Relaxed surfaces of ScN5Mn4 (P3m1)

Miller indices refer to the conventional cell with roughly a = 3.1 Å, c = 12.6 Å. A slab's termination, or an adsorbate's site, needn't be the most stable one. Unless it was free, the lattice is the bulk crystal's, which may come from another functional.

A (0001) slab (8 Mn, 10 N and 2 Sc atoms), relaxed in r2SCAN with the first 8 atoms held:
20
Lattice="3.183 0 0 0 5.4386 0 0 0 25.8695" pbc="T T F"
N 1.592 0.884 10.895
N 0 3.604 10.895
Sc 1.592 2.687 12.363
Sc 0 5.406 12.363
N 0 1.799 13.398
N 1.592 4.518 13.398
Mn 0 1.845 15.182
Mn 1.592 4.564 15.182
Mn 0 0.183 7.54
Mn 1.592 2.903 7.54
N 0 2.003 7.954
N 1.592 4.723 7.954
Mn 0 1.792 9.96
Mn 1.592 4.512 9.96
N 1.592 0.994 15.757
N 0 3.714 15.757
Mn 1.592 1.032 17.606
Mn 0 3.752 17.606
N 0 0.155 18.06
N 1.592 2.874 18.06

A (01-12) slab (24 Mn, 30 N and 6 Sc atoms, net moment 4.3 μB), relaxed in r2SCAN with the first 20 atoms held:
60
Lattice="3.183 0 0 0 13.9361 0 0 0 28.5805" pbc="T T F"
N 0 1.669 12.46
N 1.592 13.115 12.63
N 0 10.297 12.8
Sc 1.592 2.968 12.875
N 1.592 7.723 12.928
N 0 4.676 13.149
Mn 0 0.043 13.197
Mn 1.592 11.283 13.337
Mn 0 8.575 13.524
Mn 1.592 5.888 13.616
N 1.592 2.727 14.965
N 0 0.237 15.135
N 1.592 11.355 15.305
Sc 0 4.026 15.38
N 0 8.781 15.433
Mn 1.592 1.101 15.701
N 1.592 5.734 15.653
Mn 0 12.341 15.842
Mn 1.592 9.633 16.029
Mn 0 6.946 16.121
N 0 13.455 7.397
Sc 1.592 0.871 7.819
N 1.592 11.039 7.792
N 0 8.182 7.931
N 1.592 5.654 8.128
Mn 0 11.914 8.117
N 0 2.562 8.2
Mn 1.592 9.161 8.342
Mn 0 6.477 8.54
Mn 1.592 3.763 8.589
N 1.592 0.615 9.861
N 0 12.064 10.018
N 1.592 9.262 10.284
Sc 0 1.888 10.351
N 0 6.625 10.389
Mn 1.592 12.925 10.646
N 1.592 3.626 10.657
Mn 0 10.257 10.819
Mn 1.592 7.524 11.005
Mn 0 4.802 11.098
N 0 3.81 17.501
N 1.592 1.278 17.649
N 0 12.506 17.807
Sc 1.592 5.078 17.897
N 1.592 9.796 17.922
Mn 0 2.146 18.21
N 0 6.747 18.19
Mn 1.592 13.436 18.361
Mn 1.592 7.967 18.515
Mn 0 10.719 18.493
N 1.592 5.004 20.11
N 0 2.307 20.261
Sc 0 6.248 20.321
N 1.592 13.517 20.393
Mn 1.592 3.234 20.479
N 0 10.742 20.534
N 1.592 7.847 20.639
Mn 0 0.497 20.674
Mn 1.592 11.685 20.697
Mn 0 8.907 20.826

A (01-13) slab (40 Mn, 50 N and 10 Sc atoms), relaxed in r2SCAN with the first 36 atoms held:
100
Lattice="6.3016 0 0 1.4917 15.2596 0 0 0 26.2522" pbc="T T F"
N 3.089 12.269 11.34
N 6.24 12.269 11.34
Mn 3.067 8.64 11.465
Mn 6.218 8.64 11.465
N 1.505 9.731 11.869
N 4.656 9.731 11.869
Mn 1.514 6.013 12.072
Mn 4.665 6.013 12.072
Mn 3.071 0.12 12.558
Mn 6.222 0.12 12.558
N 3.121 7.006 12.552
N 6.271 7.006 12.552
N 1.489 1.402 12.826
N 4.64 1.402 12.826
Sc 3.044 3.129 12.799
Sc 6.195 3.129 12.799
N 1.474 4.5 13.017
N 4.625 4.5 13.017
Mn 3.045 12.787 13.169
Mn 6.196 12.787 13.169
N 1.482 13.754 13.651
N 4.632 13.754 13.651
Mn 1.46 10.125 13.776
Mn 4.61 10.125 13.776
N 3.048 11.216 14.18
N 6.199 11.216 14.18
Mn 3.057 7.498 14.383
Mn 6.208 7.498 14.383
Mn 1.463 1.605 14.87
Mn 4.614 1.605 14.87
N 1.513 8.491 14.863
N 4.664 8.491 14.863
N 3.032 2.887 15.137
N 6.183 2.887 15.137
Sc 1.437 4.614 15.11
Sc 4.587 4.614 15.11
Mn 1.749 3.229 7.792
Mn 4.9 3.229 7.792
N 3.361 4.154 7.987
N 6.512 4.154 7.987
Mn 1.577 12.581 8.036
Mn 4.728 12.581 8.036
N 3.117 13.787 8.147
N 6.268 13.787 8.147
Sc 3.138 0.12 8.222
Sc 6.288 0.12 8.222
N 1.563 1.5 8.243
N 4.713 1.5 8.243
Mn 3.274 9.89 8.666
Mn 6.425 9.89 8.666
N 1.691 10.851 8.847
N 4.842 10.851 8.847
Mn 1.558 7.197 9.344
Mn 4.709 7.197 9.344
N 3.125 8.226 9.483
N 6.275 8.226 9.483
Mn 3.14 4.544 9.763
Mn 6.291 4.544 9.763
N 1.583 5.503 10.24
N 4.733 5.503 10.24
Mn 3.064 13.904 10.264
Mn 6.214 13.904 10.264
N 4.618 15.216 10.418
N 7.769 15.216 10.418
Sc 1.516 1.641 10.467
Sc 4.667 1.641 10.467
N 3.095 3.009 10.677
N 6.246 3.009 10.677
Mn 1.502 11.29 10.797
Mn 4.652 11.29 10.797
N 3.024 6.008 15.357
N 6.175 6.008 15.357
Mn 1.448 14.263 15.487
Mn 4.599 14.263 15.487
N 1.558 0.005 15.986
N 4.708 0.005 15.986
Mn 3.008 11.547 16.108
Mn 6.159 11.547 16.108
N 1.463 12.66 16.533
N 4.613 12.66 16.533
Mn 1.493 8.899 16.699
Mn 4.644 8.899 16.699
N 3.061 9.8 16.901
N 6.212 9.8 16.901
Mn 3.011 3.171 17.251
Mn 6.162 3.171 17.251
N 1.458 4.468 17.372
N 4.609 4.468 17.372
Sc 3.047 6.06 17.42
Sc 6.198 6.06 17.42
N 1.483 7.532 17.628
N 4.634 7.532 17.628
Mn 1.586 0.534 17.746
Mn 4.737 0.534 17.746
N 3.152 1.383 18.001
N 6.303 1.383 18.001
Mn 1.54 13.396 18.246
Mn 4.691 13.396 18.246
N 3.139 14.236 18.68
N 6.29 14.236 18.68

A (01-11) slab (32 Mn, 40 N and 8 Sc atoms, net moment 1 μB), relaxed in r2SCAN with the first 36 atoms held:
80
Lattice="6.3016 0 0 -1.5943 13.13 0 0 0 25.0615" pbc="T T F"
Mn -0.029 3.726 10.472
Mn 3.122 3.726 10.472
N -0.069 1.977 10.823
N 3.082 1.977 10.823
Mn 1.524 6.399 10.828
Mn 4.675 6.399 10.828
Mn -0.041 9.104 11.197
Mn 3.11 9.104 11.197
N 1.578 4.487 11.27
N 4.729 4.487 11.27
Mn 1.477 11.745 11.538
Mn 4.628 11.745 11.538
N -0.038 7.278 11.59
N 3.113 7.278 11.59
N 1.546 9.84 11.989
N 4.697 9.84 11.989
N -0.105 12.852 12.24
N 3.045 12.852 12.24
Sc -0.106 1.347 12.822
Sc 3.044 1.347 12.822
Mn 1.514 4.303 13.158
Mn 4.665 4.303 13.158
N 1.474 2.554 13.509
N 4.625 2.554 13.509
Mn -0.083 6.976 13.514
Mn 3.067 6.976 13.514
Mn 1.502 9.68 13.882
Mn 4.653 9.68 13.882
N -0.03 5.063 13.956
N 3.121 5.063 13.956
Mn -0.131 12.322 14.224
Mn 3.02 12.322 14.224
N 1.505 7.854 14.276
N 4.656 7.854 14.276
N -0.061 10.416 14.675
N 3.089 10.416 14.675
Sc 6.249 0.024 7.531
Sc 1.548 13.083 7.567
N 1.555 1.131 7.872
N 4.67 1.207 7.888
Mn 1.782 2.986 7.995
Mn 4.843 3.144 7.978
Mn -0.047 5.74 8.354
Mn 3.334 5.889 8.41
N 0.232 3.876 8.542
N 3.217 4.033 8.529
Mn 1.641 8.384 8.479
Mn 4.755 8.751 8.74
N 1.613 6.537 8.781
N 4.834 6.877 8.864
Mn -0.089 11.141 9.135
Mn 3.252 11.159 9.144
N 0.168 9.279 9.228
N 3.047 9.317 9.264
N 1.552 12.263 9.508
N 4.698 12.4 9.511
Sc 1.507 0.786 10.137
Sc 4.662 0.805 10.126
N 3.042 0.338 14.925
N 6.193 0.321 14.893
Sc 1.491 2.007 15.626
Sc 4.64 2.005 15.623
Mn -0.052 4.924 15.802
Mn 3.105 4.927 15.803
Mn 1.523 7.587 16.124
Mn 4.66 7.624 16.145
N -0.078 3.304 16.174
N 3.077 3.301 16.172
N 1.519 5.717 16.288
N 4.678 5.72 16.286
Mn -0.082 10.209 16.505
Mn 3.091 10.216 16.464
Mn 1.419 12.795 16.714
Mn 4.581 12.803 16.663
N 0.026 8.434 16.757
N 3.055 8.493 16.755
N 1.572 10.983 17.032
N 4.589 11.026 17.019
N 1.433 0.384 17.174
N 4.708 0.378 17.184
